Relaxed surfaces of NbP (I41md)

Miller indices refer to the conventional cell with roughly a = 3.4 Å, c = 11.5 Å. A slab's termination, or an adsorbate's site, needn't be the most stable one. Unless it was free, the lattice is the bulk crystal's, which may come from another functional.

A (103) slab (6 Nb and 6 P atoms), relaxed in RPBE with the first 7 atoms held:
12
Lattice="3.3612 0 0 -1.6806 7.644 0 0 0 21.1011" pbc="T T F"
Nb 1.681 2.058 6.38
P 0 0.223 6.619
Nb 1.681 5.405 6.922
P 0 3.623 7.354
Nb 0 7.585 8.666
Nb 1.681 3.209 9.298
P 1.681 5.763 9.303
P 0 1.375 9.864
Nb 0 5.348 11.228
Nb 1.681 0.978 11.67
P 1.681 3.5 11.839
P 1.681 6.93 12.396

A (103) slab (6 Nb and 6 P atoms), relaxed in RPBE with the first 7 atoms held:
12
Lattice="3.3612 0 0 -1.6806 7.644 0 0 0 21.1011" pbc="T T F"
P 1.681 6.921 6.184
P 1.681 3.509 6.756
Nb 1.681 0.98 6.885
Nb 0 5.353 7.372
P 0 1.387 8.666
Nb 1.681 3.209 9.303
P 1.681 5.763 9.298
Nb 0 7.604 9.952
P 0 3.631 11.246
Nb 1.681 5.413 11.681
P 0 0.231 11.995
Nb 1.681 2.07 12.227

A (103) slab with N added as an adsorbate (1 N, 12 Nb and 12 P atoms), relaxed in RPBE with the first 14 atoms held:
25
Lattice="6.7223 0 0 -1.6806 7.644 0 0 0 21.1011" pbc="T T F"
P 1.681 6.921 6.184
P 5.042 6.921 6.184
P 1.681 3.509 6.756
P 5.042 3.509 6.756
Nb 1.681 0.98 6.885
Nb 5.042 0.98 6.885
Nb 0 5.353 7.372
Nb 3.361 5.353 7.372
P 0 1.387 8.666
P 3.361 1.387 8.666
Nb 1.681 3.209 9.303
Nb 5.042 3.209 9.303
P 1.681 5.763 9.298
P 5.042 5.763 9.298
Nb -0.011 7.594 9.937
Nb 3.375 7.597 9.936
P 3.368 3.616 11.117
P -0.02 3.633 11.413
Nb 1.739 5.385 11.704
Nb 4.974 5.443 11.707
P 3.369 0.203 11.798
P -0.013 0.274 12.09
Nb 1.887 2.137 12.492
Nb 4.819 2.141 12.513
N 3.34 2.388 13.747

A (103) slab with N added as an adsorbate (1 N, 12 Nb and 12 P atoms), relaxed in RPBE with the first 14 atoms held:
25
Lattice="6.7223 0 0 -1.6806 7.644 0 0 0 21.1011" pbc="T T F"
P 1.681 6.921 6.184
P 5.042 6.921 6.184
P 1.681 3.509 6.756
P 5.042 3.509 6.756
Nb 1.681 0.98 6.885
Nb 5.042 0.98 6.885
Nb 0 5.353 7.372
Nb 3.361 5.353 7.372
P 0 1.387 8.666
P 3.361 1.387 8.666
Nb 1.681 3.209 9.303
Nb 5.042 3.209 9.303
P 1.681 5.763 9.298
P 5.042 5.763 9.298
Nb 0.009 7.601 9.99
Nb 3.354 7.628 9.984
P 0.002 3.544 10.938
P 3.353 3.703 11.255
Nb 5.232 5.342 11.752
Nb 1.486 5.359 11.757
P 0.002 0.248 12.019
P 3.357 0.286 12.017
Nb 1.586 2.232 12.284
Nb 5.128 2.212 12.27
N 0.013 3.862 12.777

A (103) slab (12 Nb and 12 P atoms), relaxed in RPBE with the first 14 atoms held:
24
Lattice="6.7223 0 0 -1.6806 7.644 0 0 0 21.1011" pbc="T T F"
P 1.681 6.921 6.184
P 5.042 6.921 6.184
P 1.681 3.509 6.756
P 5.042 3.509 6.756
Nb 1.681 0.98 6.885
Nb 5.042 0.98 6.885
Nb 0 5.353 7.372
Nb 3.361 5.353 7.372
P 0 1.387 8.666
P 3.361 1.387 8.666
Nb 1.681 3.209 9.303
Nb 5.042 3.209 9.303
P 1.681 5.763 9.298
P 5.042 5.763 9.298
Nb 0.002 7.608 9.959
Nb 3.36 7.607 9.955
P -0.001 3.638 11.245
P 3.361 3.612 11.238
Nb 1.7 5.41 11.682
Nb 5.022 5.409 11.68
P -0.004 0.23 11.991
P 3.364 0.23 12
Nb 1.676 2.069 12.231
Nb 5.046 2.074 12.236

A (112) slab (8 Nb and 8 P atoms), relaxed in RPBE with the first 8 atoms held:
16
Lattice="4.7534 0 0 0 6.2178 0 0 0 21.7317" pbc="T T F"
P 3.502 1.289 6.099
P 0.063 4.398 6.099
Nb 1.171 2.191 6.599
Nb 2.394 5.3 6.599
P 1.188 0.413 8.336
P 2.377 3.522 8.336
Nb 3.565 1.291 8.699
Nb 0 4.4 8.699
P 0.026 2.609 10.508
P 3.539 5.718 10.508
Nb 1.185 0.39 10.952
Nb 2.38 3.499 10.952
P 2.391 1.705 12.914
Nb 4.743 2.59 12.917
P 1.174 4.814 12.914
Nb 3.576 5.699 12.917

A (112) slab (8 Nb and 8 P atoms), relaxed in RPBE with the first 8 atoms held:
16
Lattice="4.7534 0 0 0 6.2178 0 0 0 21.7317" pbc="T T F"
P 2.404 1.699 6.349
Nb 0.007 2.575 6.308
P 1.161 4.807 6.349
Nb 3.558 5.684 6.308
Nb 1.188 0.382 8.336
Nb 2.377 3.491 8.336
P 0 2.613 8.699
P 3.565 5.722 8.699
Nb 3.577 1.284 10.574
Nb 4.741 4.393 10.574
P 1.212 0.391 10.886
P 2.353 3.5 10.886
Nb 1.174 2.167 12.642
Nb 2.391 5.276 12.642
P 3.502 1.263 13.158
P 0.063 4.372 13.158

A (112) slab with N added as an adsorbate (1 N, 16 Nb and 16 P atoms), relaxed in RPBE with the first 16 atoms held:
33
Lattice="4.7534 6.2178 0 -4.7534 6.2178 0 0 0 21.7317" pbc="T T F"
P 0.063 4.398 6.099
P -1.251 7.506 6.099
P 3.502 7.506 6.099
P 0.063 10.615 6.099
Nb 1.171 2.191 6.599
Nb -2.359 5.3 6.599
Nb 2.394 5.3 6.599
Nb 1.171 8.409 6.599
P -2.377 3.522 8.336
P 2.377 3.522 8.336
P -3.565 6.631 8.336
P 1.188 6.631 8.336
Nb 0 4.4 8.699
Nb -1.188 7.508 8.699
Nb 3.565 7.508 8.699
Nb 0 10.617 8.699
P 0.02 2.606 10.508
P 3.528 5.733 10.484
P 0.02 8.825 10.543
P -1.192 5.722 10.557
Nb 2.381 3.523 10.9
Nb -3.58 6.56 10.934
Nb 1.182 6.603 10.943
Nb -2.375 3.493 10.963
P -2.411 7.962 12.644
P 2.48 7.873 12.801
Nb 0.041 2.585 12.923
P 1.262 4.806 12.885
Nb 3.651 5.668 12.892
P -3.504 4.796 13.008
Nb -1.05 5.89 13.146
Nb 0.025 8.623 13.111
N -0.163 7.116 14.323

A (112) slab with N added as an adsorbate (1 N, 16 Nb and 16 P atoms), relaxed in RPBE with the first 16 atoms held:
33
Lattice="4.7534 6.2178 0 -4.7534 6.2178 0 0 0 21.7317" pbc="T T F"
P 0.063 4.398 6.099
P -1.251 7.506 6.099
P 3.502 7.506 6.099
P 0.063 10.615 6.099
Nb 1.171 2.191 6.599
Nb -2.359 5.3 6.599
Nb 2.394 5.3 6.599
Nb 1.171 8.409 6.599
P -2.377 3.522 8.336
P 2.377 3.522 8.336
P -3.565 6.631 8.336
P 1.188 6.631 8.336
Nb 0 4.4 8.699
Nb -1.188 7.508 8.699
Nb 3.565 7.508 8.699
Nb 0 10.617 8.699
P 0.031 2.608 10.512
P -1.201 5.721 10.515
P 3.528 5.722 10.508
P 0.032 8.824 10.49
Nb -2.387 3.493 10.943
Nb 1.192 6.605 10.937
Nb 2.394 3.49 10.977
Nb -3.563 6.597 10.968
Nb -0.113 2.63 12.931
P 1.188 4.823 12.921
Nb 3.617 5.718 12.918
P 2.338 7.918 12.89
P -2.57 7.967 12.915
Nb -0.098 8.824 12.927
P -3.529 4.787 12.958
Nb -1.165 5.749 12.972
N -1.242 7.509 14.006

A (215) slab (18 Nb and 18 P atoms), relaxed in r2SCAN with the first 12 atoms held:
36
Lattice="7.4683 0 0 -3.7342 6.8346 0 0 0 25.208" pbc="T T F"
Nb 3.734 6.478 11.143
P 2.24 0.846 11.25
Nb 2.987 3.264 11.456
P -2.24 4.467 11.563
Nb 4.481 0.459 12.394
P -0.747 1.662 12.501
Nb 0 4.08 12.707
P 2.24 5.283 12.814
Nb 1.494 1.275 13.645
P 3.734 2.478 13.752
Nb 4.481 4.897 13.958
P -0.747 6.099 14.065
P 0.186 5.388 7.286
Nb -1.891 4.043 7.741
Nb 4.567 0.84 7.847
P -0.688 1.892 7.774
Nb 2.216 4.911 8.709
P -3.032 6.127 8.685
P 3.67 2.879 8.904
Nb 1.515 1.638 9.049
Nb -0.76 5.667 9.828
P 5.219 0.047 10.019
Nb 5.984 2.479 10.171
P 0.779 3.664 10.325
Nb 5.946 2.112 14.913
P 0.763 3.289 14.962
P 7.424 0.076 15.233
Nb 1.47 5.696 15.211
Nb 2.958 2.894 16.166
P -2.229 4.151 16.402
Nb -1.554 6.583 16.361
P 4.406 0.907 16.607
Nb 0.134 3.741 17.225
Nb 6.639 0.455 17.464
P 2.29 4.922 17.54
P 1.278 1.628 17.795

A (211) slab (14 Nb and 14 P atoms), relaxed in r2SCAN with the first 10 atoms held:
28
Lattice="6.1923 0 0 -2.7022 6.9623 0 0 0 24.7775" pbc="T T F"
P -0.483 5.42 10.6
P 3.514 2.966 10.97
Nb 2.195 0.852 11.463
Nb 3.49 5.36 11.833
P 0.417 2.565 12.081
P 4.414 0.111 12.451
Nb 0.394 4.96 12.944
Nb 4.391 2.505 13.314
P -1.384 6.673 13.562
P 2.613 4.219 13.932
P -1.032 5.493 6.899
Nb 6.138 0.094 7.682
P 4.305 1.758 7.975
Nb 0.393 6.57 8.554
Nb 4.406 4.128 8.877
P 1.422 1.431 9.043
P 2.588 5.76 9.484
Nb 1.271 3.714 10.058
Nb 5.306 1.272 10.327
Nb 1.299 2.092 14.47
Nb 2.599 6.6 14.857
P -0.536 3.874 14.971
P 3.58 1.411 15.493
Nb -0.425 6.206 15.845
Nb 3.495 3.803 16.18
P 0.501 0.853 16.612
P 1.653 5.289 16.977
Nb 0.316 3.255 17.078

A (104) slab (20 Nb and 20 P atoms), relaxed in r2SCAN with the first 16 atoms held:
40
Lattice="3.3399 0 0 0 17.5941 0 0 0 24.9261" pbc="T T F"
Nb 1.67 4.993 10.65
Nb 0 9.391 10.65
P 0 3.107 11.016
P 1.67 7.506 11.016
Nb 0 12.522 11.737
Nb 1.67 16.92 11.737
P 1.67 10.636 12.103
P 0 15.035 12.103
Nb 1.67 2.457 12.823
Nb 0 6.855 12.823
P 0 0.571 13.189
P 1.67 4.97 13.189
Nb 0 9.986 13.91
Nb 1.67 14.384 13.91
P 1.67 8.1 14.276
P 0 12.499 14.276
Nb 1.67 4.363 7.545
P 0 2.494 7.61
Nb 0 17.581 7.589
P 1.67 15.827 7.716
Nb 1.67 7.49 8.613
P 1.67 9.993 8.727
Nb 0 11.858 8.666
P 0 5.67 8.821
Nb 1.67 1.922 9.532
Nb 0 15.105 9.548
P 1.67 13.206 9.907
P 0 0.038 9.98
Nb 0 4.369 15.019
Nb 1.67 17.544 15.021
P 0 15.647 15.297
P 1.67 2.447 15.399
Nb 0 7.441 15.982
Nb 1.67 11.808 16.108
P 1.67 5.671 16.462
P 0 9.919 16.456
Nb 1.67 14.976 17.026
Nb 0 1.609 17.06
P 0 13.225 17.468
P 1.67 17.446 17.57

A (217) slab (20 Nb and 20 P atoms), relaxed in r2SCAN with the first 14 atoms held:
40
Lattice="7.4683 0 0 0.7468 7.7523 0 0 0 25.7208" pbc="T T F"
P 5.228 0.602 10.886
Nb 3.734 7.15 10.975
P 5.228 5.233 11.713
Nb 2.987 4.029 11.802
P 2.24 1.609 11.989
Nb 7.468 0.405 12.077
P 2.24 6.241 12.816
Nb 7.468 5.036 12.905
P 6.721 2.616 13.092
Nb 4.481 1.412 13.18
P 6.721 7.248 13.919
Nb 4.481 6.044 14.008
P 3.734 3.624 14.195
Nb 1.494 2.419 14.283
P 7.597 5.233 7.507
Nb 7.776 7.685 7.697
Nb 5.313 4.202 7.865
P 6.851 2.363 8.326
Nb 4.697 1.014 8.547
P 4.414 6.48 8.506
Nb 2.256 5.161 8.849
P 3.691 3.177 9.423
Nb 1.466 2.046 9.663
Nb 6.698 6.134 9.812
P 1.509 7.366 9.796
P 0.769 4.227 10.625
Nb 5.986 3.028 10.675
P 2.97 0.503 14.97
Nb 1.486 7.052 15.098
P 0.775 4.637 15.258
Nb 5.93 3.462 15.417
P 7.419 1.502 16.042
Nb 5.198 0.359 16.111
P 5.252 5.688 16.527
Nb 2.97 4.417 16.552
Nb 2.141 1.312 17.169
P 4.367 2.398 17.231
Nb 7.628 5.431 17.444
P 2.266 6.667 17.533
P 1.1 3.358 18.043

A (316) slab (24 Nb and 24 P atoms), relaxed in r2SCAN with the first 18 atoms held:
48
Lattice="7.7882 0 0 -2.0589 8.8728 0 0 0 25.8687" pbc="T T F"
P 4.226 3.557 11.086
P 1.764 5.776 11.086
Nb 7.385 0.889 11.546
Nb 0 7.543 11.546
P 2.078 1.173 12.01
P -0.384 3.391 12.01
Nb 5.64 5.159 12.47
Nb 3.178 7.377 12.47
P 5.255 1.007 12.934
P 5.658 7.661 12.934
Nb 3.491 2.775 13.394
Nb 1.029 4.993 13.394
P 3.51 5.277 13.858
P 1.048 7.495 13.858
Nb 1.343 0.39 14.318
Nb 6.669 2.608 14.318
P 1.361 2.893 14.782
P -1.1 5.111 14.782
P 4.609 6.829 7.244
Nb 2.788 8.19 8.015
Nb 2.543 1.788 8.132
P 2.313 4.233 8.145
P 4.988 1.799 8.293
Nb -1.802 8.009 8.842
Nb 0.774 5.958 8.888
P 0.234 1.653 9.183
P 0.636 8.395 9.205
Nb 3.861 5.676 9.65
Nb 6.347 3.408 9.773
P 6.368 5.895 10.12
P 3.886 8.138 10.178
Nb 4.181 1.076 10.606
Nb 1.742 3.256 10.555
Nb 4.486 0.228 15.25
Nb 4.914 6.85 15.249
P 6.974 0.468 15.616
P 4.573 2.769 15.651
Nb 2.78 4.446 16.163
Nb 0.29 6.697 16.212
P 2.353 0.362 16.738
P 2.764 6.963 16.656
Nb 0.515 2.122 16.992
Nb 6.019 4.338 17.063
P 0.675 4.506 17.473
P 5.931 6.835 17.598
Nb 3.772 2.13 17.763
Nb 4.171 8.598 17.768
P 6.152 2.102 18.445

A (104) slab (20 Nb and 20 P atoms), relaxed in r2SCAN with the first 16 atoms held:
40
Lattice="3.3399 0 0 0 17.5941 0 0 0 26.0127" pbc="T T F"
P 0 0.571 11.016
P 1.67 4.97 11.016
Nb 0 9.986 11.737
Nb 1.67 14.384 11.737
P 1.67 8.1 12.103
P 0 12.499 12.103
Nb 0 4.319 12.823
Nb 1.67 17.515 12.823
P 1.67 2.434 13.189
P 0 15.629 13.189
Nb 0 7.45 13.91
Nb 1.67 11.848 13.91
P 1.67 5.564 14.276
P 0 9.963 14.276
Nb 0 1.783 14.997
Nb 1.67 14.979 14.997
Nb 1.67 1.878 7.586
P 0 0.1 7.777
Nb 1.67 5.016 8.613
Nb 0 9.391 8.634
P 1.67 7.515 8.698
P 0 3.209 8.83
Nb 1.67 16.923 9.547
Nb 0 12.472 9.682
P 0 14.964 9.846
P 1.67 10.666 9.929
Nb 1.67 2.453 10.635
Nb 0 6.887 10.609
P 0 13.108 15.286
P 1.67 17.482 15.361
Nb 0 4.94 16.01
Nb 1.67 9.295 16.109
P 1.67 3.108 16.395
P 0 7.404 16.474
Nb 1.67 12.452 17.016
Nb 0 16.806 17.182
P 0 10.697 17.486
P 1.67 14.914 17.542
Nb 0 2.366 18.062
P 1.67 0.656 18.487

A (219) slab (22 Nb and 22 P atoms), relaxed in r2SCAN with the first 16 atoms held:
44
Lattice="7.4683 0 0 -2.2405 8.8287 0 0 0 25.1948" pbc="T T F"
P 5.228 1.034 10.784
P 5.228 5.733 11.026
Nb 0.747 8.679 11.022
Nb 2.987 4.549 11.264
P 2.24 2.171 11.752
Nb 0 0.987 11.99
P 2.24 6.87 11.994
Nb 0 5.686 12.232
P -0.747 3.308 12.72
Nb 4.481 2.124 12.959
P -0.747 8.007 12.963
Nb 4.481 6.823 13.201
P 3.734 4.445 13.689
P 5.975 0.315 13.931
Nb 1.494 3.262 13.927
Nb 1.494 7.96 14.169
Nb 4.796 8.808 7.702
P 4.604 6.332 7.839
P 6.818 2.433 8.026
Nb 2.315 5.37 8.304
Nb 4.692 1.167 8.447
P 1.441 7.715 8.669
P 3.65 3.427 9.013
Nb -0.72 6.439 9.15
Nb 1.454 2.307 9.386
P -1.485 8.739 9.83
P 0.738 4.605 10.047
Nb 3.71 7.525 10.011
Nb 5.971 3.414 10.261
P 0.743 5.6 14.645
P 2.982 1.445 14.876
Nb 5.933 4.388 14.927
Nb 0.741 0.258 15.146
P 5.243 6.691 15.667
P -0.029 2.566 15.812
Nb 2.931 5.505 15.92
Nb 5.235 1.409 16.035
P 2.24 7.898 16.655
Nb 0.096 6.713 16.781
P 4.377 3.619 16.859
Nb 2.143 2.551 16.959
Nb 4.623 8.203 17.44
P 1.065 4.677 17.595
P 1.65 0.2 17.699
